Relaxed structures from a DFT study of an adatom of K on free-standing monolayer InSe

They can include metastable forms and reference structures, such as a clean host or a free molecule. Learned potentials proposed many of the starting structures, and made any amorphous part.

A slab (In72KSe72, charge -1, net moment 2 μB), relaxed in HSE06:
145
Lattice="24.2335 0 0 -12.1167 20.9868 0 0 0 21" pbc="T T F"
Se 9.96 12.767 6.574
Se 14.214 12.792 6.715
Se -0.001 2.333 6.797
Se 4.031 2.308 6.829
Se 8.068 2.315 6.831
Se 12.107 2.322 6.818
Se 16.149 2.325 6.815
Se 20.195 2.324 6.805
Se -2.018 5.823 6.824
Se 2.016 5.819 6.823
Se 6.048 5.81 6.814
Se 10.09 5.819 6.798
Se 14.135 5.822 6.797
Se 18.183 5.819 6.806
Se -4.032 9.321 6.825
Se -0.005 9.324 6.825
Se 4.022 9.316 6.803
Se 8.052 9.297 6.775
Se 12.124 9.328 6.779
Se 16.177 9.307 6.807
Se -2.023 12.823 6.837
Se 2.002 12.824 6.823
Se 6.015 12.821 6.791
Se 12.098 16.215 6.821
Se -0.016 16.318 6.838
Se 4.023 16.321 6.817
Se 8.072 16.328 6.824
Se -6.063 19.796 6.843
Se -2.033 19.81 6.84
Se 2.004 19.815 6.826
Se 6.038 19.813 6.805
Se 10.085 19.769 6.84
Se -6.055 12.825 6.854
Se -8.1 16.3 6.885
Se -4.056 16.315 6.855
Se -10.1 19.749 6.858
In 12.111 7.005 8.037
In 6.054 10.485 8.036
In 10.08 10.535 7.974
In 14.144 10.509 8.028
In 12.053 13.754 8.004
In 8.088 13.947 7.999
In 8.063 20.973 8.039
In 12.113 20.976 8.013
In 2.015 3.488 8.07
In 6.051 3.488 8.077
In 10.091 3.499 8.067
In 14.126 3.5 8.061
In 18.172 3.492 8.058
In 22.213 3.487 8.063
In 0 6.993 8.074
In 4.039 6.993 8.066
In 8.073 6.992 8.053
In 16.156 6.984 8.054
In 20.191 6.991 8.072
In -2.021 10.489 8.084
In 2.018 10.489 8.071
In 18.176 10.483 8.079
In -4.041 13.979 8.103
In -0.007 13.985 8.091
In 4.026 13.986 8.07
In 16.119 13.951 8.113
In 10.132 17.412 8.079
In 14.06 17.383 8.115
In -6.078 17.47 8.113
In -2.034 17.479 8.097
In 2.009 17.482 8.08
In 6.048 17.481 8.064
In -8.09 20.958 8.072
In -4.049 20.976 8.093
In -0.011 20.984 8.081
In 4.026 20.983 8.07
In 0.005 0.048 10.8
In 20.11 0.056 10.836
In 12.114 7.01 10.837
In 6.083 10.504 10.837
In 14.146 10.506 10.834
In 10.145 10.594 10.779
In 8.156 13.979 10.81
In 12.338 14.123 10.829
In 4.091 0.036 10.871
In 8.08 0 10.896
In 12.108 0.002 10.882
In 16.135 0.004 10.873
In -2.026 3.507 10.868
In 2.027 3.511 10.875
In 6.073 3.523 10.879
In 10.097 3.51 10.869
In 14.124 3.509 10.863
In 18.156 3.514 10.861
In -4.041 6.997 10.874
In 0.006 7.001 10.875
In 4.054 7.01 10.868
In 8.099 7.032 10.852
In 16.154 6.99 10.853
In -6.054 10.483 10.881
In -2.013 10.492 10.886
In 2.036 10.497 10.873
In 16.135 13.945 10.92
In -4.032 13.98 10.902
In 0.012 13.985 10.892
In 4.063 13.992 10.869
In 14.063 17.387 10.913
In -6.08 17.476 10.913
In -2.029 17.483 10.899
In 2.013 17.485 10.882
In 6.049 17.492 10.862
In 10.116 17.467 10.889
Se 10.209 12.904 12.049
Se 10.063 19.88 12.046
Se -0.001 2.333 12.128
Se 8.081 2.341 12.134
Se 12.112 2.339 12.126
Se 16.145 2.339 12.12
Se 4.048 2.354 12.14
Se 20.179 2.354 12.127
Se -2.016 5.83 12.127
Se 2.031 5.838 12.127
Se 10.104 5.845 12.11
Se 14.126 5.84 12.108
Se 18.17 5.829 12.125
Se 6.081 5.858 12.121
Se -4.03 9.319 12.138
Se 0.016 9.328 12.132
Se 4.066 9.342 12.116
Se 12.107 9.348 12.058
Se 16.154 9.306 12.108
Se 8.131 9.379 12.064
Se 2.045 12.826 12.133
Se 6.112 12.84 12.08
Se -0.001 16.32 12.145
Se 4.04 16.325 12.13
Se 8.068 16.313 12.096
Se -10.095 19.847 12.066
Se -2.021 19.82 12.149
Se 2.011 19.821 12.135
Se 6.044 19.826 12.131
Se 14.19 12.741 12.219
Se -6.035 12.805 12.152
Se -2.003 12.819 12.151
Se -8.102 16.301 12.163
Se -4.048 16.317 12.159
Se -6.061 19.821 12.161
Se 12.052 16.507 12.398
K 12.092 19.034 14.426

A slab (In72KSe72, charge -2, net moment 1 μB), relaxed in r2SCAN+rVV10:
145
Lattice="24.0428 0 0 -12.0214 20.8217 0 0 0 21" pbc="T T F"
Se 9.744 19.521 6.51
Se 7.948 16.112 6.984
Se 5.915 19.66 6.999
Se 0.018 2.336 7.082
Se 11.993 2.317 7.149
Se 16.01 2.323 7.083
Se 20.062 2.355 7.065
Se 14.013 5.785 7.125
Se 18.033 5.796 7.097
Se 12.016 9.241 7.129
Se -4.001 9.263 7.121
Se 16.032 9.253 7.119
Se -6.003 12.73 7.121
Se -2.009 12.726 7.145
Se 1.988 12.707 7.135
Se 5.988 12.684 7.112
Se 10.009 12.697 7.075
Se 14.04 12.71 7.087
Se -0.028 16.195 7.136
Se 3.958 16.17 7.069
Se 12.071 16.196 7.074
Se -10.081 19.712 7.129
Se 1.954 19.669 7.109
Se 7.977 2.314 7.202
Se 2.005 5.744 7.224
Se -1.992 5.798 7.156
Se 5.99 5.757 7.207
Se 9.999 5.774 7.166
Se 0.003 9.246 7.16
Se 3.999 9.226 7.172
Se 8.001 9.229 7.153
Se -8.011 16.212 7.165
Se -4.023 16.207 7.163
Se -6.064 19.685 7.219
Se -2.044 19.675 7.169
Se 3.963 2.294 7.302
In 9.961 17.452 8.08
In 8.079 20.742 8.124
In 16.011 -0.001 8.348
In 18.045 3.458 8.342
In 8.004 13.871 8.343
In 12.016 13.884 8.316
In 5.998 17.35 8.268
In 11.618 20.699 8.321
In 11.998 -0.001 8.42
In -1.947 3.439 8.391
In 9.996 3.461 8.448
In 14.024 3.465 8.392
In -4.006 6.941 8.392
In 12.015 6.933 8.414
In 16.035 6.933 8.387
In -6.005 10.414 8.391
In -2.003 10.407 8.417
In 2.001 10.403 8.433
In 5.999 10.397 8.425
In 10.011 10.408 8.393
In 14.026 10.411 8.386
In -4.013 13.887 8.418
In -0.003 13.883 8.412
In 4 13.878 8.378
In 16.024 13.883 8.385
In -10.028 17.443 8.387
In -2.017 17.358 8.431
In 1.994 17.354 8.378
In 1.904 3.396 8.548
In 5.98 3.454 8.513
In 0.008 6.93 8.453
In 3.983 6.919 8.476
In 7.996 6.926 8.451
In -6.021 17.371 8.459
In -8.154 20.779 8.535
In -4.052 20.816 8.469
In 20.165 0.008 10.93
In 10.061 17.532 10.875
In 0.649 0.343 11.013
In 16.082 0.01 11.132
In 18.05 3.469 11.125
In 12.031 13.819 11.097
In 8.055 13.934 11.128
In 6.047 17.38 11.058
In 12.053 0 11.206
In -1.934 3.462 11.192
In 10.016 3.465 11.236
In 14.04 3.465 11.181
In 8.01 6.939 11.239
In 12.024 6.935 11.201
In 16.041 6.93 11.175
In -4.003 6.952 11.175
In 0.01 6.954 11.243
In -5.998 10.406 11.178
In -1.997 10.418 11.205
In 2.016 10.427 11.221
In 6.027 10.445 11.211
In 10.018 10.412 11.184
In 14.033 10.405 11.176
In -7.992 13.854 11.167
In -3.998 13.885 11.207
In 0.017 13.893 11.2
In 4.033 13.907 11.167
In -9.933 17.413 11.186
In -5.99 17.365 11.25
In -1.985 17.357 11.22
In 2.036 17.365 11.167
In 1.938 3.491 11.342
In 5.999 3.466 11.296
In 4.011 6.966 11.262
In -8.054 20.8 11.326
In -3.993 20.816 11.256
Se 10.251 19.822 12.138
Se 11.972 16.21 12.232
Se 20.045 2.256 12.33
Se 8.126 16.307 12.285
Se 6.134 19.696 12.303
Se 16.058 2.312 12.429
Se 18.041 5.767 12.441
Se 10.027 12.745 12.434
Se 14.021 12.727 12.444
Se 6.06 12.789 12.442
Se 4.074 16.234 12.411
Se 2.069 19.676 12.444
Se 8.033 2.311 12.54
Se 12.047 2.315 12.482
Se -2.029 5.804 12.463
Se 6.018 5.804 12.545
Se 10.031 5.79 12.501
Se 14.038 5.78 12.461
Se 16.035 9.248 12.451
Se -4.009 9.26 12.471
Se 0.004 9.288 12.5
Se 4.032 9.306 12.509
Se 8.026 9.274 12.488
Se 12.027 9.26 12.461
Se -6.001 12.706 12.47
Se -1.987 12.735 12.478
Se 2.037 12.759 12.47
Se -7.995 16.133 12.468
Se -3.977 16.185 12.503
Se 0.044 16.209 12.47
Se -1.956 19.666 12.503
Se 3.994 2.321 12.571
Se 2.016 5.866 12.568
Se -5.953 19.653 12.559
Se -0.061 2.47 12.711
Se -9.818 19.466 12.806
K 11.75 18.463 14.49

A slab (In72KSe72, charge -2, net moment 1 μB), relaxed in r2SCAN+rVV10:
145
Lattice="24.0428 0 0 -12.0214 20.8217 0 0 0 21" pbc="T T F"
Se 9.754 19.514 6.575
Se 7.968 16.105 7.06
Se 3.931 16.15 7.123
Se 5.91 19.67 7.06
Se 0.003 2.273 7.249
Se 16 2.335 7.171
Se 20.062 2.368 7.16
Se 14.007 5.786 7.232
Se 18.027 5.795 7.207
Se 12.015 9.237 7.231
Se -4.008 9.252 7.233
Se 16.026 9.252 7.229
Se -6.011 12.723 7.232
Se 1.973 12.69 7.232
Se 5.975 12.666 7.191
Se 10.022 12.689 7.171
Se 14.033 12.714 7.206
Se -0.045 16.185 7.232
Se 12.082 16.191 7.159
Se -10.046 19.686 7.245
Se 1.936 19.663 7.192
Se 7.968 2.307 7.318
Se 11.984 2.315 7.255
Se 1.991 5.718 7.339
Se 5.982 5.746 7.318
Se -1.992 5.777 7.281
Se 9.992 5.769 7.274
Se -0.007 9.227 7.274
Se 3.987 9.206 7.277
Se 7.997 9.22 7.255
Se -2.021 12.713 7.251
Se -8.012 16.206 7.279
Se -4.033 16.201 7.273
Se -6.072 19.686 7.338
Se -2.055 19.671 7.277
Se 3.953 2.282 7.426
In 9.985 17.46 8.166
In 8.091 20.739 8.167
In 5.985 17.336 8.277
In 15.999 0 8.403
In 18.04 3.454 8.439
In 7.999 13.855 8.403
In 12.012 13.896 8.438
In -1.951 3.423 8.526
In 14.014 3.466 8.494
In 12.008 6.932 8.521
In 16.028 6.934 8.496
In 20.034 6.932 8.505
In -6.011 10.41 8.503
In -2.011 10.397 8.527
In 1.992 10.388 8.537
In 5.99 10.383 8.519
In 10.009 10.403 8.493
In 14.019 10.413 8.496
In -4.022 13.881 8.527
In -0.015 13.872 8.51
In 3.991 13.868 8.455
In 16.021 13.883 8.504
In 1.984 17.344 8.456
In -10.031 17.419 8.523
In -2.028 17.352 8.537
In 11.661 20.607 8.461
In -0.034 20.817 8.52
In 5.968 3.445 8.631
In 9.986 3.458 8.558
In 0.007 6.914 8.574
In 3.969 6.898 8.586
In 7.988 6.918 8.558
In -6.029 17.37 8.573
In -4.062 20.809 8.586
In 1.895 3.369 8.686
In -8.154 20.778 8.685
In 20.253 0.006 10.963
In 10.132 17.537 10.962
In 0.681 0.394 11.131
In 6.008 17.349 11.057
In 16.023 0.039 11.187
In 18.05 3.459 11.223
In 4.022 13.893 11.246
In 8.045 13.857 11.186
In 12.021 13.902 11.222
In 2.022 17.358 11.247
In -1.924 3.462 11.33
In 10.007 3.463 11.346
In 14.027 3.472 11.284
In 8.003 6.935 11.346
In 12.017 6.938 11.308
In 16.035 6.933 11.285
In -4.008 6.95 11.288
In -6.009 10.412 11.29
In -2.005 10.411 11.315
In 2.008 10.417 11.325
In 6.016 10.426 11.307
In 10.02 10.412 11.283
In 14.022 10.42 11.284
In -8.006 13.875 11.287
In -4.007 13.88 11.315
In 0.007 13.885 11.297
In -9.984 17.424 11.327
In -1.996 17.352 11.325
In 0.016 20.819 11.307
In 5.99 3.458 11.414
In 0.009 6.944 11.365
In 4.001 6.952 11.373
In -6.003 17.357 11.364
In -3.999 20.81 11.373
In 1.937 3.481 11.477
In -8.037 20.759 11.476
Se 8.097 16.279 12.28
Se 6.124 19.693 12.28
Se 10.254 19.801 12.279
Se 20.037 2.22 12.42
Se 11.942 16.243 12.418
Se 16.05 2.305 12.526
Se 18.034 5.754 12.545
Se 10.022 12.747 12.526
Se 14 12.741 12.544
Se 6.044 12.777 12.532
Se 4.075 16.233 12.482
Se 2.066 19.667 12.532
Se 12.044 2.31 12.586
Se -2.04 5.807 12.588
Se 10.027 5.789 12.61
Se 14.031 5.78 12.569
Se -4.02 9.259 12.581
Se -0.002 9.286 12.612
Se 4.025 9.299 12.613
Se 8.023 9.275 12.586
Se 12.021 9.261 12.569
Se 16.023 9.251 12.559
Se -6.013 12.711 12.581
Se -1.992 12.731 12.584
Se 2.034 12.757 12.564
Se -8.012 16.152 12.586
Se -3.981 16.177 12.611
Se 0.043 16.204 12.564
Se -1.956 19.658 12.613
Se 3.999 2.308 12.693
Se 8.032 2.307 12.655
Se 6.014 5.802 12.655
Se 2.015 5.865 12.698
Se -5.934 19.633 12.697
Se -0.067 2.486 12.866
Se -9.902 19.521 12.863
K 8.269 18.656 14.425

A slab (In72KSe72, charge +1), relaxed in HSE06:
145
Lattice="24.2335 0 0 -12.1167 20.9868 0 0 0 21" pbc="T T F"
Se 8.079 16.307 6.642
Se 6.046 19.829 6.642
Se 10.112 19.829 6.643
Se 0.006 2.338 6.685
Se 4.042 2.334 6.694
Se 8.078 2.333 6.695
Se 12.114 2.334 6.693
Se 16.151 2.339 6.685
Se 20.195 2.355 6.658
Se -2.017 5.836 6.685
Se 2.022 5.831 6.691
Se 6.06 5.829 6.695
Se 10.097 5.829 6.695
Se 14.135 5.831 6.692
Se 18.174 5.836 6.685
Se -4.039 9.329 6.686
Se 0 9.327 6.688
Se 4.039 9.325 6.691
Se 8.079 9.324 6.693
Se 12.118 9.325 6.692
Se 16.156 9.328 6.689
Se -6.057 12.824 6.687
Se -2.021 12.824 6.685
Se 2.015 12.82 6.683
Se 6.056 12.817 6.683
Se 10.101 12.817 6.685
Se 14.141 12.821 6.686
Se -8.071 16.322 6.686
Se -4.039 16.323 6.689
Se -0.006 16.322 6.684
Se 4.019 16.312 6.656
Se 12.138 16.312 6.658
Se -10.088 19.823 6.686
Se -6.056 19.822 6.692
Se -2.021 19.822 6.691
Se 2.012 19.823 6.683
In 0.008 0.004 7.915
In 4.048 0.004 7.945
In 8.078 0.003 7.947
In 12.108 0.004 7.943
In 16.149 0.004 7.913
In 20.195 0.011 7.854
In -2.016 3.507 7.927
In 2.028 3.504 7.944
In 6.062 3.5 7.949
In 10.095 3.5 7.949
In 14.128 3.504 7.944
In 18.173 3.507 7.927
In -4.038 7.001 7.938
In 0.003 6.999 7.942
In 4.042 6.994 7.947
In 8.078 6.992 7.949
In 12.115 6.994 7.948
In 16.154 6.999 7.943
In -6.057 10.494 7.941
In -2.02 10.494 7.94
In 2.018 10.49 7.941
In 6.058 10.484 7.943
In 10.099 10.484 7.944
In 14.138 10.49 7.943
In -8.073 13.989 7.939
In -4.039 13.991 7.941
In -0.004 13.989 7.937
In 4.033 13.984 7.925
In 8.078 13.983 7.913
In 12.124 13.985 7.927
In -10.087 17.487 7.928
In -6.054 17.49 7.943
In -2.023 17.49 7.942
In 2.011 17.487 7.925
In 6.05 17.484 7.852
In 10.108 17.484 7.854
In 20.195 0.037 10.645
In 6.027 17.47 10.643
In 10.13 17.471 10.645
In 0.054 0.031 10.718
In 4.055 0.006 10.745
In 8.078 0.003 10.748
In 12.102 0.006 10.744
In 16.103 0.031 10.716
In -2.012 3.509 10.727
In 2.033 3.509 10.745
In 6.063 3.5 10.75
In 10.094 3.5 10.749
In 14.123 3.508 10.745
In 18.168 3.509 10.727
In -4.038 7 10.738
In 0.003 6.999 10.742
In 4.042 6.994 10.747
In 8.078 6.991 10.749
In 12.115 6.994 10.748
In 16.154 6.999 10.743
In -6.057 10.494 10.741
In -2.02 10.494 10.74
In 2.018 10.49 10.741
In 6.056 10.477 10.743
In 10.1 10.477 10.744
In 14.138 10.49 10.743
In 8.078 13.93 10.716
In -8.073 13.989 10.739
In -4.038 13.99 10.741
In -0.003 13.989 10.736
In 4.033 13.979 10.725
In 12.123 13.979 10.727
In -10.083 17.49 10.728
In -6.054 17.49 10.743
In -2.023 17.49 10.742
In 2.006 17.49 10.725
Se 8.078 16.339 11.916
Se 6.072 19.813 11.916
Se 10.084 19.813 11.918
Se -0.001 2.334 11.994
Se 4.04 2.333 12.005
Se 8.078 2.331 12.006
Se 12.117 2.332 12.004
Se 16.158 2.334 11.994
Se 20.195 2.316 11.97
Se -2.021 5.826 11.994
Se 2.019 5.832 12.003
Se 6.058 5.83 12.006
Se 10.098 5.83 12.006
Se 14.138 5.832 12.004
Se 18.177 5.826 11.994
Se -4.038 9.327 11.997
Se 0 9.329 11.998
Se 4.037 9.328 12.002
Se 8.078 9.327 12.004
Se 12.119 9.328 12.004
Se 16.157 9.328 12
Se -6.058 12.826 11.997
Se -2.018 12.826 11.996
Se 2.022 12.829 11.993
Se 6.055 12.826 11.993
Se 10.1 12.826 11.994
Se 14.134 12.829 11.994
Se -8.081 16.324 11.995
Se -4.038 16.322 11.999
Se 0.005 16.323 11.992
Se 4.053 16.331 11.968
Se 12.103 16.331 11.97
Se -10.096 19.818 11.995
Se -6.057 19.819 12.004
Se -2.02 19.819 12.003
Se 2.019 19.818 11.993
K 8.076 18.654 14.358

A slab (In72KSe72, net moment 1 μB), relaxed in HSE06:
145
Lattice="24.2335 0 0 -12.1167 20.9868 0 0 0 21" pbc="T T F"
Se 4.039 2.347 6.744
Se 20.18 2.347 6.744
Se -0.007 2.366 6.714
Se 10.083 12.817 6.746
Se 14.135 12.817 6.746
Se -8.059 16.311 6.716
Se 8.044 16.311 6.716
Se 12.11 16.307 6.697
Se -10.087 19.833 6.699
Se -6.051 19.824 6.744
Se 6.037 19.824 6.744
Se 10.073 19.833 6.699
Se 8.075 2.338 6.759
Se 12.109 2.336 6.761
Se 16.144 2.338 6.759
Se -2.029 5.844 6.751
Se 2.014 5.844 6.751
Se 6.053 5.837 6.758
Se 10.091 5.833 6.762
Se 14.128 5.833 6.762
Se 18.166 5.837 6.758
Se -4.045 9.332 6.757
Se -0.007 9.335 6.756
Se 4.03 9.332 6.758
Se 8.069 9.328 6.759
Se 12.109 9.326 6.759
Se 16.15 9.328 6.758
Se -6.057 12.822 6.752
Se -2.024 12.827 6.756
Se 2.009 12.827 6.756
Se 6.043 12.822 6.752
Se -4.036 16.323 6.752
Se -0.007 16.325 6.758
Se 4.021 16.323 6.752
Se -2.023 19.824 6.758
Se 2.008 19.824 6.758
In -0.007 0.017 7.903
In -10.093 17.485 7.905
In 10.079 17.485 7.904
In 4.043 0.01 7.968
In 8.081 0.007 8.008
In 12.109 0.006 8.014
In 16.138 0.007 8.008
In 20.176 0.01 7.968
In -2.03 3.512 7.989
In 2.015 3.512 7.989
In 6.059 3.508 8.008
In 10.093 3.503 8.015
In 14.126 3.503 8.015
In 18.16 3.508 8.008
In -0.007 7.005 8.006
In 4.034 7.003 8.011
In 8.073 6.998 8.015
In 12.109 6.995 8.015
In 16.146 6.998 8.014
In 20.185 7.003 8.01
In -2.026 10.497 8.011
In 2.011 10.497 8.011
In 6.049 10.493 8.011
In 10.089 10.486 8.009
In 14.13 10.486 8.009
In 18.17 10.492 8.011
In -8.077 13.987 7.99
In -4.041 13.991 8.007
In -0.007 13.993 8.012
In 4.026 13.991 8.007
In 8.063 13.987 7.99
In 12.109 13.983 7.97
In -6.055 17.49 7.99
In -2.022 17.493 8.011
In 2.007 17.493 8.011
In 6.041 17.49 7.99
In -0.007 0.044 10.697
In -10.07 17.472 10.699
In 10.055 17.472 10.698
In 4.092 0.038 10.774
In 8.088 0.009 10.811
In 12.109 0.006 10.817
In 16.131 0.009 10.811
In 20.127 0.038 10.774
In 2.019 3.512 10.792
In 6.064 3.513 10.811
In 10.094 3.504 10.818
In 14.125 3.504 10.817
In 18.155 3.513 10.811
In 22.2 3.512 10.792
In -0.007 7.004 10.808
In 4.034 7.003 10.812
In 8.073 6.998 10.817
In 12.11 6.994 10.817
In 16.146 6.998 10.816
In 20.185 7.003 10.812
In -2.026 10.497 10.813
In 2.011 10.497 10.813
In 6.049 10.493 10.813
In 10.087 10.479 10.812
In 14.132 10.479 10.812
In 18.17 10.493 10.812
In 12.109 13.927 10.775
In -4.042 13.992 10.808
In -0.007 13.994 10.813
In 4.027 13.992 10.808
In 8.064 13.983 10.793
In 16.155 13.983 10.793
In -6.052 17.493 10.793
In -2.023 17.493 10.813
In 2.008 17.493 10.813
In 6.038 17.493 10.793
Se -0.007 2.318 12.033
Se -8.1 16.335 12.033
Se 8.086 16.335 12.033
Se 12.109 16.337 11.967
Se -10.113 19.819 11.965
Se 10.099 19.819 11.965
Se 4.031 2.338 12.058
Se 8.071 2.336 12.07
Se 12.11 2.335 12.074
Se 16.148 2.336 12.07
Se 20.188 2.338 12.057
Se -2.025 5.829 12.061
Se 2.011 5.829 12.061
Se 6.05 5.836 12.072
Se 10.09 5.833 12.074
Se 14.129 5.833 12.074
Se 18.169 5.836 12.072
Se -4.045 9.331 12.07
Se -0.007 9.33 12.068
Se 4.031 9.332 12.07
Se 8.068 9.331 12.072
Se 12.11 9.33 12.071
Se 16.151 9.331 12.072
Se -6.069 12.832 12.062
Se -2.028 12.829 12.068
Se 2.013 12.829 12.068
Se 6.054 12.832 12.062
Se 10.087 12.828 12.058
Se 14.132 12.828 12.058
Se -4.051 16.327 12.062
Se -0.007 16.325 12.07
Se 4.036 16.327 12.062
Se -6.063 19.822 12.058
Se -2.025 19.823 12.072
Se 2.01 19.823 12.072
Se 6.048 19.822 12.058
K 12.11 18.658 14.303

A slab (In72KSe72, net moment 1 μB), relaxed in HSE06:
145
Lattice="24.2335 0 0 -12.1167 20.9868 0 0 0 21" pbc="T T F"
Se 0.009 2.346 6.745
Se 16.149 2.346 6.746
Se 20.196 2.364 6.716
Se 6.053 12.814 6.747
Se 10.106 12.813 6.746
Se 4.013 16.308 6.717
Se 8.079 16.304 6.698
Se 12.145 16.308 6.716
Se -10.081 19.822 6.745
Se 2.006 19.822 6.747
Se 6.042 19.832 6.698
Se 10.116 19.832 6.697
Se 4.045 2.336 6.763
Se 8.079 2.334 6.766
Se 12.114 2.336 6.763
Se -2.015 5.841 6.752
Se 2.024 5.834 6.761
Se 6.061 5.83 6.765
Se 10.098 5.83 6.765
Se 14.136 5.834 6.761
Se 18.175 5.842 6.752
Se -4.037 9.332 6.756
Se 0.001 9.329 6.759
Se 4.039 9.325 6.761
Se 8.079 9.323 6.762
Se 12.12 9.325 6.761
Se 16.158 9.329 6.758
Se -6.053 12.825 6.756
Se -2.02 12.825 6.757
Se 2.013 12.819 6.754
Se 14.146 12.819 6.752
Se -8.066 16.321 6.753
Se -4.037 16.324 6.759
Se -0.009 16.321 6.754
Se -6.052 19.823 6.761
Se -2.022 19.823 6.762
In 20.196 0.015 7.903
In 6.048 17.483 7.905
In 10.111 17.484 7.903
In 0.013 0.008 7.969
In 4.05 0.005 8.011
In 8.08 0.004 8.018
In 12.108 0.005 8.012
In 16.146 0.008 7.97
In -2.015 3.509 7.99
In 2.029 3.506 8.011
In 6.063 3.501 8.02
In 10.095 3.501 8.02
In 14.129 3.506 8.011
In 18.173 3.51 7.99
In -4.037 7.003 8.007
In 0.005 7.001 8.012
In 4.043 6.996 8.018
In 8.08 6.992 8.019
In 12.117 6.996 8.018
In 16.155 7.001 8.012
In -6.056 10.495 8.011
In -2.018 10.495 8.012
In 2.019 10.49 8.013
In 6.058 10.484 8.011
In 10.101 10.484 8.011
In 14.14 10.49 8.012
In -8.07 13.989 8.007
In -4.037 13.992 8.012
In -0.004 13.989 8.009
In 4.033 13.985 7.992
In 8.08 13.98 7.97
In 12.126 13.984 7.99
In -10.085 17.488 7.99
In -6.052 17.491 8.013
In -2.023 17.491 8.014
In 2.01 17.487 7.992
In 20.196 0.042 10.697
In 6.025 17.47 10.699
In 10.134 17.47 10.697
In 0.061 0.036 10.774
In 4.057 0.006 10.814
In 8.079 0.004 10.82
In 12.101 0.007 10.815
In 16.097 0.036 10.775
In -2.011 3.51 10.793
In 2.034 3.511 10.814
In 6.064 3.501 10.821
In 10.094 3.502 10.822
In 14.125 3.511 10.814
In 18.17 3.511 10.793
In -4.037 7.002 10.808
In 0.004 7 10.814
In 4.043 6.995 10.82
In 8.08 6.992 10.821
In 12.117 6.996 10.82
In 16.155 7.001 10.814
In -6.056 10.495 10.813
In -2.019 10.495 10.813
In 2.019 10.491 10.815
In 6.056 10.477 10.814
In 10.103 10.477 10.814
In 14.14 10.491 10.814
In 8.08 13.923 10.775
In -8.072 13.99 10.808
In -4.037 13.991 10.814
In -0.002 13.99 10.81
In 4.034 13.981 10.795
In 12.125 13.98 10.793
In -10.083 17.491 10.793
In -6.053 17.49 10.814
In -2.022 17.49 10.815
In 2.008 17.49 10.795
Se 20.196 2.316 12.033
Se 4.056 16.333 12.036
Se 8.08 16.334 11.966
Se 12.103 16.332 12.033
Se 6.069 19.817 11.966
Se 10.09 19.817 11.965
Se 0 2.336 12.06
Se 4.04 2.333 12.073
Se 8.079 2.333 12.078
Se 12.118 2.334 12.074
Se 16.159 2.336 12.06
Se -2.02 5.827 12.062
Se 2.02 5.833 12.075
Se 6.06 5.831 12.078
Se 10.1 5.832 12.078
Se 14.14 5.834 12.075
Se 18.179 5.827 12.062
Se -4.037 9.328 12.068
Se 0 9.329 12.071
Se 4.038 9.328 12.075
Se 8.08 9.328 12.073
Se 12.122 9.329 12.074
Se 16.159 9.33 12.07
Se -6.058 12.827 12.068
Se -2.017 12.827 12.069
Se 2.024 12.83 12.064
Se 6.057 12.826 12.06
Se 10.102 12.826 12.059
Se 14.135 12.83 12.062
Se -8.081 16.325 12.063
Se -4.038 16.322 12.072
Se 0.006 16.325 12.064
Se -10.094 19.819 12.06
Se -6.055 19.82 12.075
Se -2.02 19.82 12.076
Se 2.02 19.82 12.06
K 8.077 18.654 14.303
